Relaxed structures from a DFT study of one NO molecule in organosilicate glass (SiCOH) with CH2 as a quarter of its bridges (modelled as Si32C16O48H32)

They can include metastable forms, forms that only their symmetry keeps from distorting, and reference structures, such as a clean host or a free molecule. Many lattices were held, and may come from another functional. Learned potentials proposed many of the starting structures, and made any amorphous part.

A cell of the film with one added NO (16 C, 32 H, 1 N, 49 O and 32 Si atoms, net moment 1 μB), relaxed in r2SCAN+rVV10:
130
Lattice="12.08 0.0068 0.0927 0.0092 11.5785 -0.2185 0.0942 -0.2168 11.8765" pbc="T T T"
O 8.804 7.127 0.049
O 8.534 0.615 0.185
O 2.384 2.041 0.391
H 10.292 3.949 0.356
H 1.293 9.529 0.405
C 6.637 5.41 0.472
Si 8.493 5.621 0.668
O 11.205 7.987 0.722
H 3.866 6.666 0.753
Si 3.251 0.824 1.029
Si 1.514 3.274 0.995
O 4.722 1.339 1.403
C 1.457 9.311 1.458
H 2.486 8.946 1.562
Si 8.267 1.014 1.746
Si 11.395 1.455 1.67
O 7.144 2.208 1.717
C 4.012 6.446 1.822
O 1.078 6.529 1.843
Si 0.26 7.955 1.817
O 0.312 2.695 1.909
O 2.416 4.207 1.917
H 6.865 10.651 1.898
Si 5.546 5.376 1.99
O 11.979 0.053 2.242
O 5.178 3.816 2.329
H 4.241 7.405 2.307
O 2.534 0.279 2.379
Si 5.657 2.271 2.38
Si 2.407 5.745 2.405
C 9.104 5.766 2.44
H 9.671 6.706 2.439
Si 1.265 10.871 2.399
C 9.788 1.769 2.473
H 9.611 2.851 2.495
C 7.614 11.164 2.523
H 9.838 4.987 2.685
H 8.415 10.433 2.704
O 6.365 5.995 3.275
H 9.89 1.456 3.522
H 10.667 8.9 3.463
C 11.561 8.269 3.578
Si 7.889 5.836 3.839
O 2.282 5.621 4.024
H 11.241 7.327 4.045
O 1.134 10.566 3.994
C 5.693 1.572 4.088
H 4.83 10.179 4.148
Si 6.768 0.054 4.351
H 4.671 1.361 4.431
O 8.032 4.393 4.625
O 2.082 8.189 4.574
Si 0.709 9.112 4.608
H 6.245 9.26 4.612
H 6.07 2.37 4.742
H 7.946 8.168 4.691
C 5.732 10.216 4.782
C 8.182 7.18 5.104
Si 2.192 6.691 5.207
H 9.269 7.196 5.298
O 7.985 0.354 5.447
O 3.665 3.471 5.85
O 0.867 6.474 6.122
O 3.495 6.527 6.127
H 0.556 1.856 6.239
Si 8.329 4.111 6.19
N 4.63 3.916 6.327
O 9.942 4.005 6.437
C 0.141 9.24 6.36
H 0.806 3.59 6.459
H 11.205 9.658 6.493
Si 5.084 10.231 6.505
O 7.669 2.694 6.62
Si 8.362 1.228 6.749
Si 7.462 6.884 6.803
O 4.058 8.996 6.777
O 9.967 1.448 6.926
C 0.424 2.684 6.947
O 5.868 7.123 6.937
H 0.805 9.936 6.892
O 4.27 0.047 6.984
O 7.681 5.286 7.073
Si 4.326 7.445 7.16
Si 0.241 7.572 7.166
Si 10.694 2.867 7.347
O 10.875 6.991 7.639
H 8.53 8.888 7.694
O 6.218 10.127 7.693
O 7.864 0.542 8.107
C 8.28 7.906 8.111
O 2.893 1.813 8.28
O 1.226 7.687 8.445
Si 3.866 0.548 8.487
Si 1.402 2.415 8.491
O 3.81 7.144 8.673
Si 6.8 11.25 8.734
Si 9.75 7.093 8.807
O 10.353 3.206 8.923
H 7.544 8.081 8.905
H 10.614 10.357 9.032
O 3.036 10.913 8.967
O 1.67 3.882 9.138
H 9.957 0.409 9.194
H 5.797 1.846 9.293
O 9.286 5.611 9.276
C 5.42 0.828 9.468
O 0.577 1.427 9.486
Si 2.428 7.426 9.484
C 10.383 11.233 9.654
O 7.632 10.516 9.929
Si 10.204 4.466 9.961
O 11.655 5.213 10.105
O 10.461 7.88 10.051
Si 1.107 4.822 10.316
O 2.038 6.154 10.422
O 2.635 8.747 10.402
Si 2.504 10.363 10.383
H 5.207 0.747 10.54
Si 11.92 0.374 10.565
O 0.949 10.777 10.592
Si 9.001 10.783 10.811
H 8.868 3.163 11.553
C 9.527 4.04 11.621
Si 10.036 8.007 11.613
O 3.412 10.998 11.579
O 1.068 3.966 11.671
H 6.42 6.03 11.707
O 9.391 9.496 11.749
H 6.527 4.28 11.774
O 11.495 1.153 11.923

A cell of the film with one added NO (16 C, 32 H, 1 N, 49 O and 32 Si atoms, net moment 1 μB), relaxed in r2SCAN+rVV10:
130
Lattice="12.08 0.0068 0.0927 0.0092 11.5785 -0.2185 0.0942 -0.2168 11.8765" pbc="T T T"
O 8.801 7.126 0.046
O 8.537 0.615 0.19
O 2.39 2.038 0.391
H 10.288 3.946 0.355
H 1.282 9.53 0.399
C 6.635 5.409 0.472
Si 8.491 5.621 0.666
O 11.202 7.983 0.72
H 3.866 6.663 0.752
Si 3.257 0.819 1.027
Si 1.519 3.271 0.993
O 4.727 1.335 1.402
H 2.484 8.942 1.545
C 1.455 9.307 1.45
Si 11.399 1.454 1.669
O 7.147 2.209 1.721
Si 8.271 1.015 1.751
C 4.011 6.445 1.821
O 1.078 6.526 1.841
Si 0.258 7.952 1.814
O 0.317 2.694 1.907
O 2.42 4.205 1.915
H 6.876 10.645 1.903
Si 5.545 5.375 1.99
O 11.984 0.052 2.24
O 5.177 3.814 2.33
H 4.241 7.405 2.304
O 2.541 0.269 2.374
Si 5.659 2.269 2.381
Si 2.407 5.742 2.404
C 9.102 5.77 2.439
H 9.667 6.71 2.436
Si 1.269 10.866 2.395
C 9.793 1.771 2.474
H 9.617 2.853 2.491
C 7.62 11.164 2.529
H 9.838 4.993 2.684
H 8.424 10.438 2.715
O 6.363 5.993 3.275
H 9.897 1.462 3.524
H 10.666 8.897 3.46
C 11.56 8.266 3.574
Si 7.888 5.838 3.838
O 2.283 5.616 4.023
H 11.241 7.324 4.04
O 1.138 10.56 3.989
C 5.696 1.574 4.091
H 4.819 10.191 4.149
Si 6.766 0.054 4.353
H 4.675 1.376 4.444
O 8.034 4.395 4.623
O 2.08 8.182 4.568
Si 0.71 9.107 4.604
H 6.23 9.258 4.602
H 6.086 2.371 4.739
H 7.935 8.17 4.688
C 5.725 10.217 4.779
C 8.179 7.184 5.101
Si 2.192 6.686 5.207
H 9.265 7.208 5.293
O 7.979 0.35 5.455
N 3.654 3.514 5.991
O 0.865 6.47 6.12
O 3.494 6.531 6.126
H 0.552 1.851 6.24
Si 8.331 4.114 6.189
O 4.713 3.851 6.34
O 9.943 4.008 6.438
C 0.141 9.237 6.355
H 0.804 3.585 6.454
H 11.205 9.656 6.488
Si 5.083 10.232 6.505
O 7.67 2.697 6.617
Si 8.358 1.23 6.752
Si 7.46 6.886 6.801
O 4.057 8.998 6.781
O 9.963 1.449 6.927
C 0.419 2.682 6.945
O 5.867 7.125 6.937
H 0.805 9.933 6.887
O 4.268 0.048 6.981
O 7.678 5.288 7.068
Si 4.325 7.445 7.158
Si 0.24 7.57 7.163
Si 10.693 2.867 7.347
O 10.873 6.99 7.637
H 8.533 8.889 7.692
O 6.219 10.133 7.691
O 7.861 0.551 8.114
C 8.28 7.907 8.11
O 2.893 1.821 8.266
O 1.224 7.686 8.442
Si 3.863 0.552 8.482
Si 1.399 2.418 8.487
O 3.809 7.139 8.671
Si 6.796 11.255 8.735
Si 9.75 7.092 8.805
O 10.354 3.206 8.924
H 7.543 8.084 8.903
H 10.609 10.363 9.028
O 3.026 10.923 8.962
O 1.666 3.884 9.134
H 9.954 0.415 9.198
H 5.79 1.848 9.305
O 9.285 5.61 9.274
C 5.412 0.829 9.469
O 0.582 1.425 9.485
Si 2.427 7.425 9.481
C 10.381 11.236 9.654
O 7.625 10.522 9.934
Si 10.203 4.466 9.962
O 10.461 7.879 10.048
O 11.653 5.213 10.112
Si 1.107 4.822 10.316
O 2.036 6.156 10.421
O 2.637 8.749 10.395
Si 2.504 10.366 10.379
H 5.195 0.74 10.539
Si 11.921 0.375 10.565
O 0.949 10.777 10.595
Si 8.999 10.784 10.812
H 8.864 3.163 11.552
C 9.524 4.039 11.621
Si 10.034 8.006 11.61
O 3.42 10.996 11.572
O 1.074 3.963 11.669
H 6.418 6.03 11.708
O 9.388 9.494 11.746
H 6.526 4.279 11.773
O 11.496 1.154 11.922

A cell of the film with one added NO (16 C, 32 H, 1 N, 49 O and 32 Si atoms, net moment 1 μB), relaxed in r2SCAN+rVV10:
130
Lattice="11.8382 0.1619 0.2626 0.1612 11.999 0.07 0.2624 0.0721 12.0268" pbc="T T T"
C 9.449 9.137 0.262
O 8.106 4.066 0.472
H 9.867 10.031 0.748
O 4.819 1.427 0.817
H 1.393 0.941 0.884
O 8.375 6.61 0.937
O 2.396 9.822 0.981
H 7.463 11.526 1.06
H 4.134 3.858 1.381
Si 5.921 9.695 1.546
Si 8.554 8.112 1.564
H 7.307 2.485 1.73
Si 8.079 5.18 1.656
C 6.718 11.338 1.842
O 7.06 8.618 1.963
Si 5.629 0.892 2.14
H 1.115 4.86 2.138
O 6.628 5.124 2.371
C 4.098 4.062 2.458
H 10.327 4.817 2.466
H 2.492 7.367 2.479
O 4.609 9.504 2.477
Si 2.992 9.669 2.475
C 6.71 2.288 2.628
H 3.93 5.149 2.555
H 0.265 3.461 2.811
H 7.302 11.154 2.761
O 2.346 1.704 2.891
H 10.573 8.315 2.94
C 1.047 4.202 3.013
C 9.361 4.962 2.972
Si 5.838 3.868 3.127
H 1.113 8.299 3.051
C 9.53 8.041 3.158
C 2.201 8.179 3.162
O 2.588 11.04 3.245
Si 2.643 3.283 3.276
N 11.006 11.48 3.288
O 4.62 0.549 3.393
H 7.41 1.991 3.415
H 9.184 4.053 3.562
Si 3.024 0.447 3.702
H 9.147 8.829 3.822
Si 9.65 6.431 4.101
O 11.51 10.876 4.148
Si 0.634 5.173 4.522
O 11.201 6.327 4.616
O 3.017 3.297 4.873
O 1.915 6.075 4.931
Si 2.476 7.59 4.869
C 6.037 4.11 4.979
H 6.915 0.776 5.1
H 7.008 4.63 5.051
H 5.286 4.842 5.317
O 4.051 7.545 5.272
O 8.687 6.402 5.432
C 2.635 0.593 5.483
H 1.551 0.442 5.583
H 8.258 1.803 5.624
O 0.33 4.141 5.746
H 8.891 10.633 5.85
C 7.296 1.374 5.94
O 1.703 8.553 5.913
Si 3.115 2.243 6.114
O 6.513 7.651 6.143
H 3.275 11.778 6.1
Si 6.13 2.78 6.287
Si 4.978 7.974 6.515
O 4.639 2.22 6.657
Si 7.898 7.023 6.703
O 4.767 9.545 6.834
H 9.997 11.614 6.788
C 9.108 10.966 6.878
Si 0.981 3.986 7.215
O 11.176 9.05 7.234
Si 7.592 0.153 7.304
O 2.11 2.828 7.255
Si 0.921 8.928 7.265
O 8.735 8.195 7.42
O 6.32 11.438 7.647
O 6.729 3.431 7.659
O 1.665 5.383 7.685
O 1.325 10.451 7.671
O 7.572 5.907 7.828
O 4.551 7.172 7.847
Si 9.696 9.449 7.769
Si 5.062 10.554 8.072
O 3.728 11.424 8.337
O 1.306 7.868 8.44
O 11.623 3.805 8.513
Si 6.876 4.684 8.64
O 8.049 0.86 8.707
Si 2.192 11.169 8.851
Si 1.588 6.356 8.985
O 1.459 0.643 9.183
O 5.398 5.099 9.182
Si 4.579 6.485 9.306
H 3.891 2.262 9.429
O 9.829 9.647 9.388
O 5.387 9.757 9.428
O 3.034 6.286 9.751
O 7.77 4.277 9.914
Si 11.654 4.102 10.118
H 11.181 6.468 10.196
H 2.759 9.189 10.191
Si 7.678 0.714 10.271
C 2.123 10.072 10.314
C 12.1 5.893 10.385
O 5.336 7.385 10.419
O 7.617 8.771 10.388
H 1.091 9.714 10.427
O 6.082 0.736 10.493
Si 1.799 1.591 10.503
C 3.58 2.153 10.477
O 0.891 2.941 10.526
Si 6.015 8.841 10.588
O 10.211 3.764 10.724
Si 8.885 9.743 10.715
H 3.636 3.155 10.922
O 8.412 11.297 10.9
Si 8.658 3.538 11.036
O 8.343 1.945 11.086
H 0.537 5.909 11.169
Si 4.716 0.993 11.338
O 4.141 11.556 11.585
Si 2.624 10.988 11.811
H 0.341 0.27 11.969
C 1.415 0.502 11.969
H 10.58 8.585 12.022
O 5.73 9.431 12.05

A cell of the film with one added NO (16 C, 32 H, 1 N, 49 O and 32 Si atoms, net moment 1 μB), relaxed in r2SCAN+rVV10:
130
Lattice="11.8382 0.1619 0.2626 0.1612 11.999 0.07 0.2624 0.0721 12.0268" pbc="T T T"
C 9.446 9.138 0.262
O 8.107 4.068 0.471
H 9.866 10.031 0.747
O 4.816 1.428 0.814
H 1.389 0.942 0.881
O 8.372 6.612 0.937
O 2.388 9.823 0.981
H 7.458 11.525 1.055
H 4.132 3.859 1.38
Si 5.916 9.695 1.545
Si 8.55 8.113 1.565
H 7.301 2.484 1.727
Si 8.078 5.181 1.656
C 6.714 11.338 1.838
O 7.055 8.617 1.962
Si 5.625 0.89 2.137
H 1.116 4.861 2.135
O 6.627 5.122 2.37
C 4.096 4.062 2.457
H 10.326 4.821 2.465
H 2.486 7.367 2.477
O 4.603 9.508 2.475
Si 2.986 9.669 2.474
C 6.706 2.286 2.626
H 3.929 5.149 2.555
H 0.263 3.462 2.807
H 7.299 11.153 2.756
O 2.344 1.704 2.89
H 10.567 8.324 2.944
C 1.046 4.202 3.011
C 9.361 4.965 2.971
Si 5.836 3.867 3.126
H 1.11 8.299 3.056
C 9.525 8.045 3.159
C 2.198 8.178 3.162
O 2.577 11.039 3.246
Si 2.641 3.283 3.275
O 4.615 0.542 3.388
H 7.407 1.989 3.412
O 11.086 11.476 3.379
H 9.186 4.055 3.562
Si 3.019 0.447 3.701
H 9.137 8.831 3.823
Si 9.65 6.434 4.1
N 11.642 10.899 4.227
Si 0.633 5.174 4.519
O 11.201 6.331 4.612
O 3.016 3.297 4.872
O 1.916 6.073 4.928
Si 2.476 7.588 4.868
C 6.037 4.109 4.977
H 7.008 4.628 5.05
H 6.919 0.776 5.098
H 5.287 4.841 5.316
O 4.052 7.543 5.269
O 8.689 6.403 5.432
C 2.635 0.592 5.483
H 1.552 0.438 5.586
H 8.259 1.804 5.627
O 0.328 4.142 5.743
H 8.898 10.637 5.848
C 7.296 1.373 5.94
O 1.705 8.549 5.915
Si 3.114 2.244 6.113
O 6.513 7.651 6.14
H 3.279 11.779 6.098
Si 6.129 2.779 6.286
Si 4.978 7.973 6.513
O 4.638 2.221 6.656
Si 7.897 7.024 6.702
O 4.765 9.544 6.832
H 10 11.616 6.794
C 9.112 10.967 6.878
Si 0.979 3.987 7.213
O 11.176 9.047 7.234
Si 7.592 0.152 7.303
O 2.108 2.829 7.253
Si 0.921 8.927 7.264
O 8.732 8.197 7.42
O 6.322 11.434 7.646
O 6.73 3.431 7.658
O 1.662 5.383 7.683
O 1.324 10.45 7.669
O 7.57 5.907 7.826
O 4.551 7.17 7.844
Si 9.696 9.449 7.769
Si 5.062 10.552 8.07
O 3.728 11.423 8.335
O 1.305 7.869 8.441
O 11.62 3.806 8.51
Si 6.876 4.684 8.638
O 8.048 0.86 8.706
Si 2.192 11.168 8.849
Si 1.587 6.356 8.983
O 1.458 0.643 9.179
O 5.397 5.097 9.18
Si 4.578 6.484 9.303
H 3.89 2.26 9.425
O 9.827 9.647 9.388
O 5.384 9.755 9.427
O 3.033 6.285 9.748
O 7.77 4.279 9.912
Si 11.652 4.102 10.115
H 11.18 6.468 10.194
H 2.756 9.188 10.19
Si 7.676 0.713 10.27
C 2.121 10.072 10.312
C 12.098 5.892 10.383
O 5.337 7.382 10.416
O 7.615 8.773 10.388
H 1.088 9.715 10.424
O 6.08 0.732 10.491
Si 1.798 1.591 10.499
C 3.579 2.151 10.473
O 0.891 2.941 10.521
Si 6.012 8.84 10.587
O 10.21 3.76 10.722
Si 8.883 9.744 10.715
H 3.637 3.153 10.918
O 8.413 11.298 10.901
Si 8.657 3.538 11.034
O 8.337 1.946 11.086
H 0.535 5.907 11.168
Si 4.714 0.991 11.335
O 4.139 11.555 11.586
Si 2.621 10.988 11.809
H 0.338 0.271 11.965
C 1.412 0.504 11.965
H 10.575 8.583 12.023
O 5.725 9.428 12.049

A cell of the film with one added NO (16 C, 32 H, 1 N, 49 O and 32 Si atoms, net moment 1 μB), relaxed in r2SCAN+rVV10:
130
Lattice="11.8382 0.1619 0.2626 0.1612 11.999 0.07 0.2624 0.0721 12.0268" pbc="T T T"
C 9.448 9.126 0.272
O 8.116 4.056 0.484
O 4.822 1.429 0.822
H 9.869 10.02 0.754
H 1.38 0.933 0.883
O 8.374 6.603 0.948
O 2.393 9.816 0.987
H 7.46 11.515 1.064
H 4.136 3.853 1.388
Si 8.552 8.105 1.576
Si 5.917 9.688 1.554
H 7.315 2.474 1.75
Si 8.083 5.172 1.667
C 6.714 11.331 1.847
O 7.056 8.611 1.971
Si 5.626 0.885 2.146
H 1.122 4.858 2.143
O 6.629 5.113 2.377
C 4.099 4.055 2.465
H 10.328 4.803 2.481
H 2.498 7.361 2.485
O 4.603 9.503 2.485
Si 2.985 9.665 2.483
N 9.911 0.242 2.582
C 6.709 2.277 2.642
H 3.932 5.142 2.564
O 10.2 1.365 2.698
H 0.266 3.458 2.81
H 7.296 11.145 2.766
O 2.342 1.698 2.896
H 10.57 8.309 2.945
C 1.05 4.197 3.017
C 9.363 4.955 2.986
Si 5.838 3.86 3.135
H 1.114 8.283 3.056
C 9.528 8.036 3.168
C 2.201 8.17 3.169
Si 2.643 3.276 3.282
O 2.576 11.032 3.254
O 4.613 0.538 3.394
H 7.397 1.98 3.438
H 9.182 4.048 3.579
Si 3.017 0.438 3.707
H 9.15 8.828 3.83
Si 9.654 6.426 4.111
Si 0.636 5.166 4.526
O 11.206 6.324 4.621
O 3.02 3.289 4.878
O 1.92 6.065 4.936
Si 2.479 7.58 4.875
C 6.041 4.102 4.986
H 6.914 0.761 5.114
H 7.012 4.622 5.057
H 5.291 4.835 5.326
O 4.054 7.537 5.278
O 8.697 6.393 5.446
C 2.638 0.587 5.49
H 1.555 0.437 5.597
H 8.26 1.79 5.624
O 0.332 4.133 5.749
C 7.299 1.364 5.949
O 1.704 8.54 5.921
H 8.957 10.665 5.856
Si 3.119 2.237 6.12
H 3.28 11.772 6.104
O 6.514 7.63 6.151
Si 6.135 2.773 6.294
Si 4.982 7.962 6.522
O 4.643 2.216 6.665
Si 7.903 7.016 6.714
O 4.778 9.534 6.84
C 9.135 10.973 6.899
H 10.023 11.627 6.855
Si 0.982 3.979 7.219
O 11.181 9.034 7.249
Si 7.603 0.147 7.315
O 2.112 2.822 7.26
Si 0.927 8.916 7.275
O 8.731 8.199 7.424
O 6.738 3.426 7.665
O 1.665 5.375 7.69
O 1.331 10.44 7.677
O 6.335 11.422 7.659
O 7.584 5.902 7.844
Si 9.702 9.444 7.78
O 4.549 7.162 7.854
Si 5.072 10.544 8.078
O 3.737 11.416 8.337
O 11.622 3.797 8.516
O 1.316 7.859 8.451
Si 6.884 4.677 8.649
O 8.053 0.858 8.719
Si 2.202 11.16 8.853
Si 1.592 6.345 8.992
O 1.465 0.634 9.182
O 5.404 5.09 9.187
Si 4.582 6.474 9.312
H 3.898 2.251 9.43
O 9.831 9.635 9.4
O 5.386 9.748 9.437
O 3.038 6.269 9.758
O 7.771 4.264 9.926
Si 11.656 4.093 10.121
H 11.184 6.46 10.2
H 2.771 9.183 10.197
Si 7.683 0.706 10.282
C 2.134 10.065 10.318
C 12.102 5.883 10.39
O 5.338 7.375 10.425
O 7.617 8.764 10.398
H 1.102 9.706 10.429
O 6.087 0.727 10.503
Si 1.804 1.583 10.501
C 3.585 2.144 10.478
O 0.896 2.933 10.524
Si 6.014 8.831 10.597
O 10.215 3.752 10.73
Si 8.886 9.733 10.725
H 3.64 3.148 10.92
O 8.417 11.288 10.91
Si 8.663 3.528 11.047
O 8.348 1.934 11.103
H 0.537 5.898 11.175
Si 4.72 0.988 11.345
O 4.146 11.552 11.6
Si 2.628 10.981 11.817
H 0.341 0.258 11.954
C 1.414 0.494 11.966
H 10.575 8.569 12.032
O 5.725 9.419 12.059

A cell of the film with one added NO (16 C, 32 H, 1 N, 49 O and 32 Si atoms, net moment 1 μB), relaxed in r2SCAN+rVV10:
130
Lattice="11.8382 0.1619 0.2626 0.1612 11.999 0.07 0.2624 0.0721 12.0268" pbc="T T T"
C 9.453 9.123 0.287
O 8.116 4.056 0.498
O 4.813 1.425 0.834
H 9.878 10.015 0.768
H 1.375 0.921 0.89
O 8.374 6.602 0.963
O 2.406 9.812 0.996
H 7.445 11.517 1.056
H 4.132 3.85 1.399
Si 8.555 8.103 1.591
Si 5.918 9.684 1.566
H 7.289 2.483 1.743
Si 8.081 5.171 1.682
O 9.814 0.535 1.8
C 6.711 11.331 1.849
O 7.061 8.612 1.986
N 9.996 1.653 2.076
Si 5.62 0.881 2.155
H 1.116 4.847 2.155
O 6.625 5.11 2.388
C 4.094 4.051 2.477
H 10.322 4.796 2.497
H 2.502 7.352 2.494
O 4.608 9.497 2.501
Si 2.99 9.658 2.495
C 6.702 2.276 2.645
H 3.924 5.138 2.577
H 0.26 3.45 2.827
H 7.31 11.151 2.759
O 2.341 1.689 2.909
C 1.046 4.188 3.03
C 9.358 4.955 3.002
H 10.573 8.308 2.963
Si 5.834 3.859 3.147
H 1.118 8.274 3.064
C 9.531 8.034 3.184
C 2.206 8.162 3.177
Si 2.64 3.268 3.294
O 2.579 11.023 3.27
O 4.613 0.532 3.406
H 7.407 1.982 3.429
H 9.175 4.048 3.596
Si 3.017 0.431 3.72
H 9.149 8.824 3.846
Si 9.656 6.423 4.125
Si 0.637 5.161 4.538
O 11.209 6.321 4.632
O 3.019 3.282 4.89
O 1.924 6.057 4.945
Si 2.482 7.573 4.884
C 6.04 4.099 4.997
H 6.913 0.757 5.126
H 7.01 4.619 5.067
H 5.29 4.831 5.339
O 4.056 7.532 5.291
C 2.642 0.579 5.504
O 8.702 6.391 5.463
H 1.56 0.424 5.616
H 8.259 1.786 5.634
O 0.332 4.13 5.764
O 1.703 8.532 5.928
H 8.946 10.651 5.875
C 7.299 1.36 5.96
Si 3.12 2.231 6.133
H 3.291 11.767 6.116
O 6.518 7.627 6.162
Si 6.136 2.769 6.306
Si 4.985 7.957 6.533
O 4.644 2.214 6.678
Si 7.906 7.013 6.729
O 4.782 9.529 6.852
C 9.134 10.968 6.913
H 10.022 11.621 6.856
Si 0.984 3.974 7.232
Si 7.605 0.144 7.328
O 2.112 2.815 7.272
Si 0.929 8.909 7.284
O 11.183 9.03 7.261
O 8.733 8.196 7.441
O 6.742 3.424 7.674
O 1.671 5.369 7.702
O 1.336 10.433 7.685
O 6.338 11.419 7.674
Si 9.705 9.441 7.796
O 7.586 5.899 7.859
O 4.556 7.156 7.865
Si 5.076 10.538 8.091
O 3.742 11.41 8.349
O 11.626 3.795 8.53
O 1.32 7.853 8.46
O 8.057 0.858 8.73
Si 6.887 4.672 8.661
Si 2.206 11.153 8.862
Si 1.599 6.34 9.003
O 1.469 0.627 9.189
O 5.406 5.082 9.199
Si 4.588 6.469 9.323
H 3.905 2.243 9.434
O 9.838 9.631 9.415
O 5.39 9.741 9.45
O 3.044 6.267 9.77
O 7.776 4.258 9.938
Si 11.662 4.09 10.135
H 11.192 6.455 10.215
H 2.776 9.174 10.201
Si 7.691 0.706 10.295
C 2.14 10.057 10.326
C 12.111 5.879 10.404
O 5.347 7.367 10.435
O 7.622 8.765 10.414
H 1.108 9.698 10.441
O 6.096 0.73 10.519
Si 1.811 1.576 10.507
C 3.59 2.14 10.482
O 0.899 2.924 10.536
Si 6.019 8.826 10.61
O 10.22 3.755 10.745
Si 8.892 9.732 10.74
H 3.646 3.143 10.923
O 8.426 11.289 10.922
O 8.359 1.932 11.118
Si 8.669 3.527 11.061
H 0.548 5.894 11.188
Si 4.724 0.985 11.353
O 4.156 11.545 11.601
Si 2.64 10.973 11.822
H 0.353 0.238 11.94
C 1.423 0.484 11.968
H 10.578 8.563 12.046
O 5.726 9.409 12.073

A cell of the film with one added NO (16 C, 32 H, 1 N, 49 O and 32 Si atoms, net moment 1 μB), relaxed in r2SCAN+rVV10:
130
Lattice="11.8382 0.1619 0.2626 0.1612 11.999 0.07 0.2624 0.0721 12.0268" pbc="T T T"
C 9.44 9.13 0.264
O 8.118 4.057 0.471
H 9.857 10.025 0.746
O 4.824 1.432 0.799
H 1.39 0.944 0.865
O 8.372 6.603 0.937
O 2.381 9.826 0.98
H 7.452 11.509 1.033
H 4.134 3.837 1.377
Si 5.906 9.684 1.537
Si 8.541 8.105 1.565
H 7.316 2.471 1.728
Si 8.078 5.171 1.653
C 6.709 11.327 1.819
O 7.044 8.606 1.956
Si 5.627 0.884 2.121
H 1.157 4.881 2.133
O 6.624 5.109 2.36
C 4.1 4.042 2.454
H 10.319 4.79 2.479
H 3.933 5.129 2.55
H 2.505 7.358 2.468
O 4.596 9.505 2.472
Si 2.978 9.666 2.474
C 6.714 2.272 2.622
H 7.296 11.143 2.736
H 0.276 3.479 2.755
O 2.333 1.692 2.899
C 1.059 4.206 2.994
C 9.353 4.954 2.977
H 1.111 8.269 3.034
H 10.548 8.334 2.956
Si 5.841 3.852 3.119
C 9.509 8.04 3.164
C 2.199 8.165 3.151
Si 2.643 3.271 3.274
O 2.572 11.028 3.257
O 4.613 0.535 3.365
H 7.408 1.969 3.411
H 9.156 4.052 3.572
Si 3.021 0.434 3.7
H 9.105 8.817 3.829
O 10.579 1.799 4.148
Si 9.648 6.427 4.099
Si 0.633 5.169 4.504
O 11.205 6.329 4.595
O 3.015 3.29 4.872
O 1.916 6.062 4.925
Si 2.475 7.578 4.858
C 6.042 4.101 4.969
H 7.015 4.619 5.037
H 6.877 0.757 5.105
N 11.116 1.633 5.171
H 5.294 4.838 5.304
O 4.049 7.535 5.263
O 8.7 6.389 5.441
C 2.692 0.571 5.493
H 1.625 0.365 5.644
H 8.234 1.78 5.595
O 0.314 4.132 5.724
H 8.98 10.683 5.845
C 7.276 1.358 5.934
O 1.696 8.539 5.901
Si 3.12 2.239 6.114
O 6.51 7.623 6.131
H 3.401 11.784 6.084
Si 6.133 2.781 6.286
Si 4.979 7.958 6.506
O 4.636 2.255 6.681
Si 7.901 7.02 6.701
O 4.777 9.529 6.827
C 9.141 10.985 6.893
H 10.024 11.647 6.871
O 2.084 2.806 7.237
Si 0.963 3.971 7.196
O 11.179 9.034 7.239
Si 7.597 0.148 7.301
Si 0.926 8.912 7.26
O 8.723 8.213 7.4
O 6.765 3.436 7.643
O 1.653 5.364 7.667
O 1.334 10.434 7.662
O 6.336 11.412 7.651
O 7.586 5.917 7.843
O 4.547 7.157 7.837
Si 9.7 9.449 7.768
Si 5.072 10.534 8.069
O 3.74 11.408 8.334
O 1.319 7.851 8.43
O 11.6 3.798 8.491
Si 6.891 4.681 8.635
O 8.046 0.864 8.702
Si 2.201 11.155 8.841
Si 1.588 6.335 8.97
O 1.465 0.63 9.165
O 5.403 5.081 9.164
Si 4.579 6.463 9.293
H 3.899 2.251 9.41
O 9.825 9.627 9.39
O 5.385 9.732 9.424
O 3.034 6.253 9.734
O 7.774 4.271 9.916
Si 11.647 4.09 10.097
H 11.177 6.459 10.171
H 2.761 9.18 10.193
Si 7.675 0.705 10.264
C 2.126 10.064 10.309
C 12.093 5.88 10.366
O 5.334 7.36 10.41
O 7.612 8.755 10.395
H 1.093 9.707 10.419
O 6.079 0.717 10.48
Si 1.803 1.584 10.48
C 3.584 2.143 10.457
O 0.898 2.935 10.491
Si 6.008 8.817 10.586
O 10.213 3.738 10.718
Si 8.879 9.73 10.713
H 3.64 3.146 10.901
O 8.411 11.287 10.888
Si 8.659 3.525 11.034
O 8.333 1.934 11.088
H 0.525 5.895 11.152
Si 4.716 0.985 11.325
O 4.14 11.552 11.589
Si 2.62 10.986 11.805
H 0.339 0.275 11.949
C 1.413 0.504 11.95
H 10.571 8.577 12.028
O 5.709 9.406 12.045
